Relaxed point defects in Zn3Ti2O7 (Cmc21)

Each is one defect in a periodic cell, named by the atoms that it adds and removes. Nearby atoms may have rearranged, and its site needn't be the most stable one. Unless it was free, the lattice is the bulk crystal's, which may come from another functional.

O in place of one Ti atom (O57Ti15Zn24, charge +3, atomic moments summing to 2.6 μB), loosely relaxed in r2SCAN:
96
Lattice="0 0 10.4519 9.0433 2.5842 5.226 0 10.3368 5.226" pbc="T T T"
O 1.558 1.911 2.379
O 0.043 5.855 3.034
O 1.323 3.037 3.095
O 2.391 5.476 4.269
O 3.674 3.253 4.829
Ti 1.926 3.951 5.445
Zn 3.534 1.375 5.509
Zn 5.379 3.965 5.556
O 0.064 4.437 5.644
Zn 3.566 6.549 5.574
O 0.082 9.694 5.76
O 1.499 2.129 6.044
O 1.429 7.3 6.115
O 7.722 4.846 6.365
O 2.892 9.799 6.532
O 2.46 4.794 6.928
O 6.722 2.17 7.047
O 6.76 7.335 7.037
O 3.696 1.876 7.513
O 5.33 4.444 7.545
Zn 8.683 6.569 7.627
O 3.699 7.099 7.553
O 5.389 9.577 7.648
Ti 1.86 1.323 7.91
Ti 1.819 6.598 7.891
Ti 7.196 3.883 7.975
Ti 7.184 9.1 7.963
Zn 3.644 3.74 8.206
Zn 5.398 6.341 8.176
Zn 3.555 9.007 8.209
Zn 5.496 11.489 8.223
O 0.023 0.688 8.25
O 0.045 5.869 8.264
O 8.885 3.24 8.477
O 1.411 8.198 8.742
O 1.384 2.975 8.824
O 7.596 5.546 8.954
O 7.673 10.698 8.968
O 2.462 5.545 9.448
O 2.718 10.397 9.47
O 6.571 2.966 9.659
O 6.787 8.164 9.681
O 3.629 3.178 10.186
O 5.321 5.918 10.219
O 3.726 8.464 10.177
O 5.364 11.086 10.218
Zn 9.021 3.86 10.349
Ti 1.873 4.08 10.409
Zn 8.922 8.974 10.35
Ti 7.145 6.482 10.575
Ti 1.779 8.993 10.622
Ti 7.125 11.662 10.626
Zn 3.499 1.263 10.839
Zn 5.319 3.997 10.779
O 0.047 4.498 10.833
Zn 5.452 9.163 10.799
Zn 3.574 6.559 10.851
O 0.012 9.632 10.893
O 1.445 7.287 11.359
O 1.446 2.134 11.481
O 7.695 4.799 11.535
O 7.672 9.989 11.555
O 2.504 4.866 12.059
O 2.364 9.97 12.118
O 6.769 2.164 12.285
O 6.783 7.337 12.288
O 3.919 1.955 12.656
O 5.366 4.455 12.78
O 3.704 7.104 12.828
O 5.364 9.614 12.803
Zn 8.927 6.509 13
Zn 8.968 11.755 13.047
Ti 7.175 3.885 13.116
Ti 1.865 6.403 13.146
Ti 7.177 9.085 13.169
Zn 3.605 3.8 13.363
Zn 5.418 6.365 13.392
Zn 3.582 9.004 13.386
Zn 5.389 11.528 13.432
O 1.407 8.152 13.966
O 7.645 5.504 14.176
O 7.659 10.688 14.182
O 2.395 10.672 14.671
O 6.783 3.009 14.907
O 6.739 8.16 14.884
O 5.329 5.891 15.416
O 3.726 8.443 15.372
O 5.323 11.027 15.439
Zn 8.788 3.827 15.505
Ti 1.73 8.98 15.628
Zn 8.909 9.049 15.575
Ti 7.11 6.497 15.746
Ti 7.087 11.679 15.761
Zn 5.439 9.152 16.078
O 7.642 9.99 16.782
Zn 8.915 11.669 18.181

O in place of one Ti atom (O57Ti15Zn24, charge +1, atomic moments summing to 2.6 μB), loosely relaxed in r2SCAN:
96
Lattice="0 0 10.4519 9.0433 2.5842 5.226 0 10.3368 5.226" pbc="T T T"
O 1.557 1.96 2.441
O 0.005 5.842 3.009
O 1.245 3.06 3.183
O 2.372 5.484 4.304
O 3.665 3.26 4.834
Ti 1.91 3.937 5.445
Zn 3.582 1.388 5.505
Zn 5.394 3.961 5.549
Zn 3.581 6.595 5.527
O 0.044 4.445 5.602
O 0.01 9.673 5.686
O 1.477 2.135 6.087
O 1.418 7.307 6.166
O 7.714 4.82 6.316
O 2.455 9.82 6.861
O 6.66 2.19 6.994
O 2.407 4.742 6.961
O 6.736 7.328 6.985
O 3.687 1.841 7.521
O 5.311 4.445 7.522
O 3.698 7.081 7.536
Zn 8.67 6.573 7.591
O 5.355 9.578 7.589
Zn 0.228 9.255 7.762
Ti 1.861 6.586 7.884
Ti 7.172 9.101 7.927
Ti 1.867 1.302 7.952
Ti 7.193 3.879 7.957
O 0.007 0.68 8.241
Zn 3.644 3.725 8.201
O 0.031 5.844 8.234
Zn 5.4 6.34 8.166
Zn 5.585 11.482 8.248
Zn 3.567 9.052 8.26
O 8.848 3.224 8.478
O 1.375 2.94 8.861
O 7.552 5.541 8.906
O 1.403 8.108 8.854
O 7.638 10.699 8.891
O 2.439 5.556 9.482
O 6.544 2.938 9.617
O 6.744 8.143 9.612
O 2.639 10.424 9.585
O 3.649 3.236 10.168
O 5.313 5.919 10.201
O 3.727 8.466 10.221
O 5.377 11.066 10.206
Zn 9.04 3.851 10.35
Zn 8.999 9.01 10.308
Ti 1.895 4.083 10.464
Ti 7.141 6.496 10.557
Ti 7.175 11.674 10.64
Ti 1.808 9.016 10.679
Zn 3.55 1.326 10.832
Zn 5.355 4.012 10.761
O 0.025 4.507 10.802
Zn 5.479 9.166 10.793
Zn 3.567 6.55 10.85
O 0.014 9.623 10.908
O 1.442 7.276 11.409
O 1.453 2.195 11.54
O 7.682 4.788 11.494
O 7.658 9.95 11.477
O 2.47 4.808 12.094
O 6.76 2.172 12.222
O 6.765 7.347 12.232
O 2.322 9.9 12.252
O 4.003 1.959 12.663
O 5.366 4.45 12.758
O 3.71 7.037 12.793
O 5.386 9.615 12.792
Zn 8.971 6.486 12.991
Ti 7.172 3.865 13.102
Ti 7.231 9.118 13.149
Ti 1.832 6.48 13.195
Zn 3.608 3.828 13.381
Zn 5.446 6.364 13.369
Zn 3.645 8.932 13.382
Zn 5.402 11.521 13.423
O 1.379 8.08 14.036
O 7.638 5.508 14.125
O 7.692 10.718 14.11
O 6.741 2.993 14.846
O 6.718 8.141 14.823
O 2.336 10.752 14.784
O 3.724 8.462 15.321
O 5.331 5.877 15.388
O 5.33 11.016 15.416
Zn 8.867 3.837 15.502
Zn 8.973 9.066 15.542
Ti 7.118 6.503 15.707
Ti 7.122 11.663 15.723
Ti 1.914 9.086 15.799
Zn 5.427 9.133 16.041
O 7.623 9.955 16.713
Zn 8.996 11.658 18.236

O in place of one Ti atom (O57Ti15Zn24, charge -1, atomic moments summing to 0.9 μB), loosely relaxed in r2SCAN:
96
Lattice="0 0 10.4519 9.0433 2.5842 5.226 0 10.3368 5.226" pbc="T T T"
O 2.194 1.82 2.954
O 1.587 2.963 3.422
O 2.407 5.444 4.229
O 3.764 3.291 4.977
Zn 0.026 1.21 5.102
Ti 1.97 3.898 5.435
Zn 3.55 6.554 5.529
Zn 3.606 1.39 5.553
Zn 5.494 3.968 5.637
O 0.075 4.448 5.613
O 0.032 9.627 5.718
O 1.486 2.131 6.055
O 1.463 7.308 6.142
O 7.594 4.836 6.282
O 2.634 9.943 6.718
O 2.466 4.845 6.882
O 6.665 2.21 6.956
O 6.637 7.385 6.951
O 3.702 1.847 7.537
O 3.707 7.152 7.546
O 5.306 4.469 7.606
Zn 8.997 6.38 7.551
O 5.351 9.65 7.624
Zn 0.007 9.193 7.806
Ti 1.869 1.317 7.929
Ti 7.189 3.869 8.016
Ti 1.917 6.562 7.955
Ti 7.188 9.064 7.961
Zn 3.592 3.776 8.224
O 0.009 5.914 8.24
Zn 5.389 6.368 8.172
O 9.042 8.349 8.194
Zn 5.453 11.529 8.24
Zn 3.543 9.109 8.26
O 8.88 3.273 8.397
O 1.419 3.035 8.634
O 7.683 5.596 8.841
O 1.393 8.184 8.783
O 7.683 10.703 8.859
O 2.445 5.528 9.418
O 6.561 2.939 9.605
O 6.731 8.149 9.594
O 2.643 10.481 9.6
O 3.661 3.191 10.186
O 5.38 5.865 10.182
O 5.385 11.063 10.172
O 3.709 8.339 10.255
Zn 9.034 8.989 10.356
Ti 1.83 3.83 10.504
Ti 7.186 6.424 10.53
Ti 1.899 9.052 10.575
Ti 7.196 11.625 10.608
Zn 5.348 3.943 10.817
Zn 3.573 6.441 10.805
Zn 5.429 9.127 10.761
Zn 3.369 1.289 10.9
O 1.293 2.277 11.2
O 1.391 7.3 11.388
O 7.679 4.771 11.454
O 7.656 9.958 11.462
O 2.358 4.815 12.042
O 6.578 2.192 12.222
O 6.783 7.364 12.18
O 2.299 9.9 12.2
O 5.342 9.62 12.748
O 5.356 4.489 12.769
O 3.699 6.981 12.776
O 3.533 2.125 12.93
Zn 8.948 6.565 12.962
Zn 0.017 9.094 12.961
Ti 1.805 6.485 13.099
Ti 7.188 3.915 13.175
Ti 7.166 9.09 13.173
Zn 3.6 8.9 13.34
O 9.025 3.287 13.433
Zn 5.485 6.431 13.392
Zn 3.607 4.142 13.514
Zn 5.41 11.533 13.464
O 1.386 8.068 14.007
O 7.607 5.553 14.078
O 7.584 10.741 14.087
O 2.285 10.69 14.688
O 6.775 2.997 14.829
O 6.654 8.148 14.772
O 3.732 8.414 15.274
O 5.314 5.872 15.389
Zn 8.978 9.044 15.545
O 5.258 11.038 15.47
Zn 8.937 3.79 15.629
Ti 7.104 6.492 15.793
Ti 1.931 9.032 15.802
Ti 7.077 11.635 15.817
O 8.984 7.104 16.006
Zn 5.377 9.13 16.072
O 9.004 12.185 16.121
O 7.59 9.946 16.688

O in place of one Ti atom (O57Ti15Zn24, charge -3, atomic moments summing to 0.9 μB), loosely relaxed in r2SCAN:
96
Lattice="0 0 10.4519 9.0433 2.5842 5.226 0 10.3368 5.226" pbc="T T T"
Zn 0.105 3.618 2.405
O 3.369 2.15 2.978
O 1.234 3.044 3.873
O 2.415 5.521 4.38
Zn 0.562 1.275 4.659
Zn 0.004 6.531 5.117
O 3.674 3.385 5.152
Ti 1.803 3.908 5.334
Zn 3.681 1.46 5.43
Ti 1.888 9.068 5.426
Zn 3.63 6.622 5.539
Zn 5.51 4.009 5.56
O 7.591 4.791 6.157
O 1.287 2.215 6.331
O 1.359 7.351 6.326
O 6.543 2.215 6.861
O 6.671 7.31 6.874
O 2.308 9.679 7.033
O 2.217 4.747 7.105
O 3.621 1.763 7.543
O 5.27 4.461 7.523
O 3.69 7.021 7.541
O 5.375 9.478 7.497
Zn 0.035 3.921 7.745
Zn 0.227 9.124 7.761
Ti 1.766 1.294 7.898
Ti 1.889 6.417 7.949
Ti 7.232 8.911 7.879
Ti 7.144 3.86 7.992
Zn 3.586 3.706 8.118
O 9.03 8.247 8.127
O 8.84 3.206 8.183
Zn 5.449 6.338 8.159
Zn 3.645 8.96 8.23
O 7.568 5.557 8.787
O 7.652 10.667 8.754
O 1.363 2.917 8.881
O 1.316 8.041 9.008
O 6.521 2.954 9.519
O 6.68 8.12 9.483
O 2.298 5.646 9.634
O 2.345 10.654 9.818
O 3.653 3.332 10.119
O 5.319 5.889 10.149
O 5.348 10.989 10.078
O 3.698 8.44 10.207
Zn 0.049 6.544 10.263
Zn 0.136 1.238 10.545
Ti 7.199 6.405 10.547
Zn 3.556 1.426 10.575
Ti 1.82 3.892 10.572
Ti 1.88 9.074 10.567
Ti 7.147 11.662 10.571
Zn 5.393 3.986 10.802
Zn 3.605 6.535 10.825
Zn 5.494 9.096 10.771
O 8.981 7.166 10.904
O 8.98 12.218 10.867
O 7.552 4.821 11.441
O 7.567 9.956 11.385
O 1.27 2.464 11.547
O 1.299 7.403 11.597
O 6.67 2.23 12.092
O 6.6 7.425 12.084
O 2.337 4.821 12.183
O 2.156 9.806 12.399
O 3.999 1.424 12.503
O 5.299 9.644 12.736
O 5.279 4.442 12.773
O 3.662 7.009 12.798
Zn 0.115 9.016 12.99
Ti 7.188 3.866 13.124
Ti 1.774 6.454 13.146
Ti 7.163 9.076 13.141
Zn 5.482 6.382 13.348
O 8.975 8.457 13.432
Zn 3.621 8.903 13.368
Zn 5.421 11.525 13.385
O 8.961 3.219 13.462
Zn 3.555 4.123 13.6
O 7.594 5.574 13.979
O 7.618 10.762 13.975
O 1.269 7.912 14.254
O 6.624 2.939 14.721
O 6.606 8.141 14.704
O 2.148 10.781 14.928
O 5.317 5.894 15.322
O 3.677 8.517 15.335
O 5.32 11.044 15.333
Ti 7.195 6.46 15.716
Ti 7.232 11.669 15.717
O 8.978 7.16 15.907
Zn 5.46 9.175 15.966
O 9.006 12.27 16.006
O 7.596 9.958 16.59
Zn 5.776 11.346 18.574

Zn in place of one O atom (O55Ti16Zn25, charge +2), relaxed in r2SCAN:
96
Lattice="0 0 10.4519 9.0433 2.5842 5.226 0 10.3368 5.226" pbc="T T T"
Zn 0.022 3.912 2.513
Ti 1.774 1.283 2.73
O 0.052 0.663 2.985
O 0.024 5.853 3.014
O 1.508 2.989 3.542
O 2.385 5.552 4.301
O 3.679 3.307 5.051
Ti 1.834 3.844 5.409
Zn 3.618 1.389 5.546
Zn 3.597 6.578 5.508
Zn 5.441 3.971 5.566
O 0 4.488 5.645
O 0.02 9.657 5.648
O 1.323 2.171 6.172
O 7.698 4.765 6.217
O 1.416 7.351 6.175
O 2.477 10.053 6.839
O 6.721 2.196 6.985
O 2.308 4.763 6.958
O 6.767 7.299 7.006
O 3.686 7.036 7.483
O 5.357 9.492 7.537
O 3.677 1.878 7.563
O 5.359 4.453 7.582
Zn 0.01 3.941 7.821
Ti 1.862 1.299 7.877
Ti 7.175 3.929 7.906
Ti 1.882 6.482 7.935
Ti 7.204 8.995 7.936
Zn 5.398 6.395 8.135
Zn 3.556 8.95 8.142
Zn 3.588 3.782 8.188
O 0.021 5.874 8.279
Zn 5.574 11.279 8.33
O 1.43 2.944 8.837
O 1.438 8.179 8.759
O 7.596 10.726 8.847
O 7.72 5.509 8.888
O 6.799 2.979 9.549
O 2.441 5.503 9.495
O 2.455 10.732 9.478
O 6.771 8.197 9.615
O 5.35 6.006 10.093
O 3.695 8.46 10.14
Zn 0.085 1.262 10.344
O 3.793 3.256 10.267
O 5.37 11.013 10.282
Zn 8.878 3.831 10.395
Zn 9.008 9.01 10.353
Ti 1.914 3.89 10.548
Ti 1.882 9.072 10.507
Zn 5.575 4.144 10.576
Ti 7.192 6.508 10.563
Ti 7.198 11.631 10.607
Zn 3.452 1.165 10.691
O 0.029 4.45 10.837
Zn 3.58 6.566 10.772
Zn 5.422 9.093 10.813
O 0.007 9.643 10.844
O 1.536 2.182 11.432
O 1.409 7.371 11.387
O 7.503 4.808 11.469
O 7.692 9.99 11.514
O 2.326 4.848 12.114
O 2.386 9.974 12.103
O 6.638 2.204 12.159
O 6.697 7.375 12.198
Zn 4.528 2.569 12.281
O 5.23 4.419 12.777
O 3.699 7.042 12.766
O 5.358 9.607 12.801
Zn 8.981 11.611 12.949
Ti 1.843 6.547 13.108
Ti 7.181 3.883 13.225
Ti 7.162 9.048 13.185
O 8.991 3.273 13.409
Zn 5.447 6.361 13.388
Zn 3.587 8.958 13.356
Zn 5.434 11.53 13.375
Zn 3.404 4.158 13.667
O 1.37 8.158 14.014
O 7.62 5.55 14.056
O 7.633 10.7 14.1
O 2.227 10.663 14.682
O 6.675 2.968 14.807
O 6.73 8.143 14.841
O 3.691 8.489 15.336
O 5.361 5.882 15.394
O 5.321 11.06 15.37
Zn 8.996 9.001 15.582
Ti 7.183 6.453 15.792
Ti 1.859 8.991 15.759
Ti 7.149 11.607 15.768
Zn 5.427 9.144 15.991
O 7.648 9.974 16.715
Zn 8.98 11.652 18.153

Zn in place of one O atom (O55Ti16Zn25, charge +4), loosely relaxed in r2SCAN:
96
Lattice="0 0 10.4519 9.0433 2.5842 5.226 0 10.3368 5.226" pbc="T T T"
O 0.065 0.627 2.929
Ti 1.819 1.173 2.862
O 1.404 2.928 3.638
O 2.334 5.545 4.409
O 3.608 3.305 5.124
Ti 1.691 3.842 5.425
Ti 1.873 9.044 5.41
Zn 5.429 3.948 5.49
Zn 3.618 6.59 5.505
Zn 3.664 1.403 5.592
O 7.857 4.761 6.197
O 1.175 2.203 6.312
O 1.335 7.336 6.26
O 6.686 2.183 6.947
O 6.751 7.287 6.996
O 2.361 9.881 7.013
O 2.109 4.618 7.135
O 5.413 4.43 7.52
O 3.622 6.933 7.496
O 5.324 9.543 7.509
O 3.602 1.808 7.597
Ti 1.781 1.173 7.833
Ti 7.269 3.929 7.789
Zn 9.042 6.469 7.769
Ti 1.782 6.488 7.889
Ti 7.19 8.964 7.9
Zn 3.643 3.752 8.009
Zn 0.186 3.864 8.044
Zn 5.389 6.363 8.078
O 9.035 8.409 8.207
Zn 3.624 8.848 8.164
Zn 5.746 11.299 8.271
O 7.637 10.687 8.84
O 7.666 5.466 8.89
O 1.348 8.116 8.854
O 1.33 2.683 9.235
O 6.893 2.911 9.475
O 2.338 5.562 9.615
O 6.708 8.211 9.592
O 2.431 10.762 9.618
O 3.871 3.405 10.041
O 5.306 6.062 10.043
Zn 5.679 4.205 10.171
O 3.64 8.488 10.151
O 5.351 11.051 10.171
Zn 3.49 1.342 10.281
Zn 8.991 9.105 10.273
Zn 8.807 3.841 10.397
Ti 1.804 8.984 10.526
Ti 1.996 4.042 10.562
Ti 7.153 6.574 10.552
Ti 7.211 11.669 10.579
Zn 3.603 6.61 10.811
O 8.98 7.129 10.758
Zn 5.385 9.157 10.768
O 0.06 4.424 10.884
O 9.038 12.253 10.863
O 7.346 4.769 11.431
O 1.36 7.378 11.468
O 7.65 9.974 11.506
O 2.783 2.152 11.968
Zn 4.565 2.863 11.958
O 6.387 2.176 12.132
O 2.325 4.807 12.211
O 6.639 7.351 12.193
O 2.285 9.899 12.201
O 3.665 7.017 12.793
O 5.324 9.582 12.764
Zn 8.97 11.582 12.927
O 5.151 4.394 13.017
Ti 7.154 9 13.109
Ti 7.106 3.928 13.156
Ti 1.814 6.535 13.193
O 8.903 3.209 13.334
Zn 5.46 11.487 13.305
Zn 5.41 6.358 13.413
Zn 3.59 8.918 13.39
O 9.008 8.4 13.542
Zn 3.34 4.146 13.78
O 7.612 5.536 14.03
O 1.331 8.068 14.125
O 7.605 10.671 14.079
O 6.713 2.962 14.804
O 6.702 8.122 14.837
O 2.14 10.597 14.754
Zn 9.019 3.837 15.348
O 5.3 11.078 15.295
O 5.382 5.872 15.437
O 3.673 8.485 15.375
Zn 8.984 8.979 15.607
Ti 7.168 11.584 15.683
Ti 7.173 6.509 15.762
Zn 5.41 9.195 15.964
O 8.996 12.228 16.093
O 7.605 9.961 16.692
Zn 9.029 11.585 18.164

Zn in place of one O atom (O55Ti16Zn25, charge +3, atomic moments summing to 0.7 μB), relaxed in r2SCAN:
96
Lattice="0 0 10.4519 9.0433 2.5842 5.226 0 10.3368 5.226" pbc="T T T"
Zn 0.013 3.906 2.528
Ti 1.715 1.247 2.733
O 0.027 0.63 2.992
O 0.03 5.846 3.014
O 1.52 2.976 3.516
O 2.391 5.541 4.294
O 3.678 3.278 5.03
Ti 1.837 3.848 5.397
Zn 3.593 6.579 5.509
Zn 3.618 1.365 5.551
Zn 5.427 3.956 5.567
O 0.031 9.659 5.666
O 1.308 2.173 6.16
O 7.71 4.763 6.23
O 1.413 7.345 6.172
O 2.53 10.1 6.818
O 2.304 4.774 6.935
O 6.706 2.196 6.991
O 6.76 7.305 7.018
O 3.679 7.062 7.485
O 3.67 1.894 7.572
O 5.345 4.451 7.597
O 5.369 9.542 7.556
Ti 1.856 1.307 7.85
Zn 0.027 3.955 7.83
Ti 7.156 3.926 7.895
Ti 1.885 6.492 7.928
Ti 7.215 8.992 7.939
Zn 5.381 6.4 8.128
Zn 3.572 8.986 8.144
Zn 3.555 3.803 8.2
O 0.025 5.885 8.3
Zn 5.709 11.317 8.333
O 1.429 8.19 8.749
O 1.447 2.949 8.841
O 7.719 5.497 8.904
O 7.646 10.718 8.867
O 2.484 5.459 9.47
O 2.467 10.728 9.454
O 6.808 2.963 9.551
O 6.782 8.212 9.636
O 5.346 6.037 10.086
O 3.686 8.462 10.141
Zn 0.091 1.26 10.34
O 3.826 3.226 10.344
O 5.378 11.028 10.252
Zn 8.854 3.829 10.415
Zn 8.992 9.015 10.353
Zn 5.606 4.184 10.497
Ti 1.883 9.054 10.498
Zn 3.407 1.13 10.648
Ti 1.892 3.895 10.56
Ti 7.198 6.52 10.557
Ti 7.212 11.639 10.626
Zn 3.573 6.562 10.773
Zn 5.408 9.115 10.799
O 0.037 4.439 10.855
O 9.041 7.068 10.871
O 1.574 2.163 11.426
O 1.416 7.359 11.375
O 7.46 4.798 11.474
O 7.701 10.003 11.546
Zn 4.601 2.622 12.135
O 2.341 4.852 12.111
O 2.386 9.987 12.08
O 6.567 2.181 12.185
O 6.699 7.368 12.216
O 5.212 4.415 12.833
O 3.698 7.049 12.766
O 5.352 9.611 12.795
Zn 8.954 11.568 12.936
Ti 1.851 6.532 13.107
Ti 7.182 3.913 13.244
Ti 7.139 9.012 13.177
Zn 3.579 8.963 13.348
O 8.976 3.283 13.395
Zn 5.429 6.362 13.4
Zn 5.418 11.53 13.393
Zn 3.407 4.138 13.663
O 1.384 8.153 14.015
O 7.626 5.561 14.067
O 7.604 10.696 14.118
O 2.19 10.639 14.647
O 6.69 2.968 14.82
O 6.73 8.139 14.854
O 3.695 8.493 15.34
O 5.363 5.876 15.416
O 5.294 11.072 15.394
Zn 8.99 8.995 15.583
Ti 1.863 8.975 15.74
Ti 7.172 11.586 15.745
Ti 7.166 6.454 15.804
Zn 5.43 9.158 16.005
O 9.027 12.223 16.098
O 7.645 9.965 16.72
Zn 9.004 11.661 18.163

Zn in place of one O atom (O55Ti16Zn25, charge +5, atomic moments summing to 0.9 μB), loosely relaxed in r2SCAN:
96
Lattice="0 0 10.4519 9.0433 2.5842 5.226 0 10.3368 5.226" pbc="T T T"
Zn 0.005 3.888 2.547
Ti 1.831 1.154 2.841
O 0.073 0.63 2.945
O 1.436 2.944 3.622
O 2.335 5.537 4.415
O 3.618 3.304 5.092
Ti 1.667 3.855 5.444
Ti 1.877 9.043 5.401
Zn 5.426 3.961 5.501
Zn 3.617 6.595 5.502
Zn 3.659 1.404 5.587
O 7.868 4.759 6.197
O 1.161 2.199 6.293
O 1.343 7.336 6.258
O 6.7 2.185 6.954
O 6.762 7.282 6.999
O 2.369 9.889 7.006
O 2.113 4.614 7.131
O 5.423 4.432 7.522
O 3.625 6.928 7.497
O 5.323 9.538 7.509
O 3.599 1.828 7.581
Ti 1.783 1.17 7.822
Ti 7.277 3.931 7.777
Ti 1.786 6.491 7.895
Ti 7.191 8.962 7.896
Zn 3.648 3.768 8.017
Zn 0.179 3.87 8.067
Zn 5.392 6.369 8.077
O 9.033 8.412 8.222
Zn 3.624 8.843 8.164
Zn 5.743 11.289 8.278
O 7.634 10.684 8.844
O 7.679 5.464 8.9
O 1.355 8.12 8.851
O 1.344 2.691 9.231
O 6.895 2.909 9.484
O 2.346 5.547 9.615
O 6.678 8.199 9.591
O 2.445 10.76 9.604
O 3.907 3.412 10.037
O 5.295 6.045 10.047
Zn 0.002 1.257 10.13
Zn 3.491 1.357 10.246
Zn 5.703 4.205 10.193
O 3.641 8.479 10.153
O 5.352 11.06 10.179
Zn 8.995 9.115 10.274
Zn 8.789 3.836 10.393
Ti 1.801 8.986 10.523
Ti 1.997 4.032 10.571
Ti 7.145 6.594 10.558
Ti 7.219 11.661 10.586
Zn 3.595 6.609 10.815
O 8.971 7.136 10.762
Zn 5.373 9.17 10.77
O 0.074 4.418 10.887
O 9.042 12.256 10.867
O 7.302 4.761 11.426
O 1.359 7.376 11.465
O 7.654 9.971 11.507
O 2.752 2.172 11.924
Zn 4.561 2.831 11.965
O 6.386 2.17 12.14
O 2.33 4.819 12.225
O 6.632 7.348 12.198
O 2.297 9.908 12.192
O 3.663 7.021 12.796
O 5.329 9.587 12.765
Zn 8.972 11.581 12.928
O 5.118 4.377 13.023
Ti 7.152 9.003 13.115
Ti 7.098 3.906 13.188
Ti 1.811 6.548 13.188
O 8.9 3.218 13.332
Zn 5.458 11.494 13.296
Zn 5.401 6.346 13.411
Zn 3.597 8.922 13.388
O 9.013 8.403 13.542
Zn 3.304 4.122 13.775
O 7.607 5.529 14.028
O 1.329 8.076 14.123
O 7.61 10.668 14.084
O 2.138 10.6 14.742
O 6.703 2.965 14.814
O 6.709 8.121 14.839
O 5.298 11.08 15.289
O 5.383 5.875 15.439
O 3.677 8.489 15.371
Zn 8.985 8.976 15.606
Ti 7.164 11.577 15.684
Ti 7.167 6.512 15.761
Zn 5.411 9.198 15.965
O 8.993 12.222 16.101
O 7.597 9.947 16.691
Zn 9.017 11.59 18.165

Zn in place of one Ti atom (O56Ti15Zn25, charge -2), loosely relaxed in r2SCAN:
96
Lattice="0 0 10.4519 9.0433 2.5842 5.226 0 10.3368 5.226" pbc="T T T"
Zn 1.871 1.279 2.668
O 1.344 3.093 3.626
O 2.353 5.554 4.342
O 3.705 3.302 4.923
Zn 0.059 1.241 5.087
Zn 0.025 6.428 5.136
Ti 1.851 3.849 5.223
Zn 3.603 1.404 5.534
Zn 3.588 6.561 5.538
Zn 5.448 3.986 5.555
O -0.001 9.665 5.652
O 1.419 2.182 6.207
O 7.625 4.815 6.238
O 1.403 7.37 6.229
O 6.675 2.194 6.932
O 2.334 4.816 6.945
O 6.693 7.362 6.933
O 2.398 9.838 6.946
O 3.709 1.841 7.525
O 5.315 4.432 7.534
O 3.722 7.036 7.543
O 5.362 9.599 7.561
Zn 0.014 3.911 7.704
Zn 9.003 6.44 7.666
Zn 0.065 9.104 7.776
Ti 1.873 1.301 7.938
Ti 1.906 6.42 7.915
Ti 7.173 3.863 7.974
Ti 7.2 9.067 7.957
Zn 3.561 3.765 8.13
Zn 5.461 6.333 8.17
O 9.04 8.401 8.215
Zn 3.616 8.933 8.2
O 0 0.69 8.254
O 8.958 3.261 8.321
O 1.42 2.982 8.776
O 7.57 5.565 8.823
O 7.666 10.717 8.825
O 1.391 8.12 8.885
O 2.329 5.572 9.545
O 6.618 2.957 9.565
O 6.708 8.141 9.556
O 2.372 10.662 9.644
O 3.687 3.3 10.107
O 5.359 11.058 10.146
O 5.322 5.888 10.181
O 3.73 8.444 10.188
Zn 0.06 6.486 10.315
Ti 1.913 9.094 10.514
Ti 1.861 3.843 10.565
Ti 7.161 6.442 10.567
Ti 7.181 11.624 10.568
Zn 3.593 1.397 10.809
Zn 5.397 3.975 10.78
Zn 3.553 6.539 10.803
Zn 5.47 9.141 10.788
O 9.019 7.069 10.882
O 1.343 2.277 11.385
O 7.653 4.771 11.427
O 7.626 9.953 11.431
O 1.422 7.336 11.481
O 2.397 4.802 12.128
O 6.714 2.185 12.185
O 6.671 7.37 12.161
O 2.305 9.917 12.239
O 3.767 1.894 12.705
O 5.352 4.445 12.765
O 3.708 7.034 12.798
O 5.342 9.629 12.765
Zn 0.06 9.084 12.95
Ti 7.172 3.889 13.163
Ti 1.857 6.495 13.155
Ti 7.179 9.07 13.187
Zn 3.569 3.727 13.351
Zn 5.444 6.36 13.39
O 9.022 8.447 13.443
Zn 3.605 8.941 13.389
Zn 5.448 11.534 13.415
O 7.638 5.554 14.045
O 7.634 10.731 14.048
O 1.393 8.098 14.084
O 6.713 2.992 14.793
O 6.667 8.147 14.77
O 2.35 10.743 14.807
O 5.343 5.89 15.373
O 3.716 8.466 15.362
O 5.343 11.039 15.392
Zn 9.022 3.853 15.58
Ti 7.172 6.475 15.778
Ti 1.903 9.066 15.826
Ti 7.169 11.622 15.808
O 9.025 7.114 16.029
Zn 5.441 9.14 16.028
O 9.03 12.212 16.105
O 7.633 9.94 16.657
Zn 5.416 11.525 18.612
